Relaxed surfaces of AsSc4Se3 (R-3m)

Miller indices refer to the conventional cell with roughly a = 3.9 Å, c = 37.8 Å. A slab's termination, or an adsorbate's site, needn't be the most stable one. Unless it was free, the lattice is the bulk crystal's, which may come from another functional.

A (01-18) slab (4 As, 16 Sc and 12 Se atoms), relaxed in r2SCAN:
32
Lattice="3.8664 0 0 0 15.4641 0 0 0 23.2069" pbc="T T F"
Se 1.933 1.918 7.2
Se 1.933 13.533 7.231
As 1.933 9.669 7.345
Se 1.933 5.745 7.381
Sc 0 0.008 7.732
Sc 0 3.792 7.733
Sc 0 7.8 7.7
Sc 0 11.517 7.667
Sc 1.933 1.852 9.973
Sc 1.933 13.61 9.972
Sc 1.933 9.606 10.117
Sc 1.933 5.859 10.234
Se 0 3.825 10.328
As 0 7.732 10.287
Se 0 11.636 10.316
Se 0 15.458 10.38
Se 1.933 13.534 12.827
Se 1.933 1.893 12.891
As 1.933 5.796 12.919
Se 1.933 9.703 12.879
Sc 0 7.669 12.973
Sc 0 3.922 13.089
Sc 0 11.676 13.234
Sc 0 15.382 13.234
Sc 1.933 2.011 15.54
Sc 1.933 5.728 15.506
Sc 1.933 9.737 15.473
Sc 1.933 13.52 15.475
Se 0 7.783 15.826
As 0 3.859 15.862
Se 0 11.611 16.007
Se 0 15.459 15.976

A (0 1 -1 11) slab (10 As, 40 Sc and 30 Se atoms), relaxed in r2SCAN:
80
Lattice="3.8664 0 0 0 35.2219 0 0 0 26.9028" pbc="T T F"
Se 0 13.851 7.403
Sc 1.933 15.543 7.947
Se 1.933 35.005 7.94
Se 0 17.529 7.964
Sc 0 33.135 8.049
Sc 0 1.755 8.537
As 1.933 3.629 8.525
Sc 1.933 19.46 8.587
As 0 21.326 8.567
Se 1.933 7.405 8.997
Se 0 25.096 9.026
Sc 0 5.381 9.136
Sc 1.933 23.072 9.173
Se 0 28.873 9.537
Se 1.933 11.158 9.593
Sc 0 9.222 9.744
Sc 1.933 26.924 9.758
Sc 0 13.051 9.964
Sc 1.933 30.751 10.04
Se 1.933 15.04 10.486
Se 0 32.654 10.55
Sc 0 17.097 10.8
Sc 1.933 34.649 10.799
As 0 1.278 11.086
As 1.933 18.933 11.121
Sc 1.933 3.129 11.263
Sc 0 20.793 11.309
Sc 1.933 7.07 11.734
Se 0 5.074 11.778
Se 1.933 22.745 11.8
Sc 0 24.748 11.761
Sc 1.933 10.747 12.309
Sc 0 28.41 12.271
Se 0 8.854 12.354
Se 1.933 26.526 12.371
Se 0 12.684 12.744
Se 1.933 30.313 12.781
Sc 1.933 14.692 13.201
Sc 0 32.304 13.218
As 0 16.548 13.451
As 1.933 34.159 13.451
Sc 0 0.791 13.684
Sc 1.933 18.403 13.702
Se 1.933 2.782 14.122
Se 0 20.411 14.159
Se 1.933 6.569 14.531
Se 0 24.241 14.548
Sc 0 4.685 14.632
Sc 1.933 22.348 14.594
Sc 0 8.347 15.141
Se 1.933 10.35 15.103
Se 0 28.021 15.125
Sc 1.933 26.025 15.169
Sc 0 12.302 15.593
Sc 1.933 29.966 15.639
As 1.933 14.162 15.782
As 0 31.817 15.817
Sc 0 15.998 16.103
Sc 1.933 33.668 16.103
Se 0 0.441 16.353
Se 1.933 18.055 16.416
Sc 1.933 2.344 16.862
Sc 0 20.044 16.939
Sc 1.933 6.171 17.144
Sc 0 23.873 17.159
Se 1.933 21.937 17.31
Se 0 4.223 17.365
Sc 1.933 10.024 17.73
Sc 0 27.714 17.766
Se 0 7.999 17.877
Se 1.933 25.69 17.906
As 0 11.769 18.335
Sc 1.933 13.635 18.316
As 1.933 29.466 18.378
Sc 0 31.34 18.366
Se 0 15.566 18.938
Sc 0 35.182 18.853
Sc 1.933 17.552 18.956
Se 1.933 33.312 18.962
Se 0 19.244 19.5
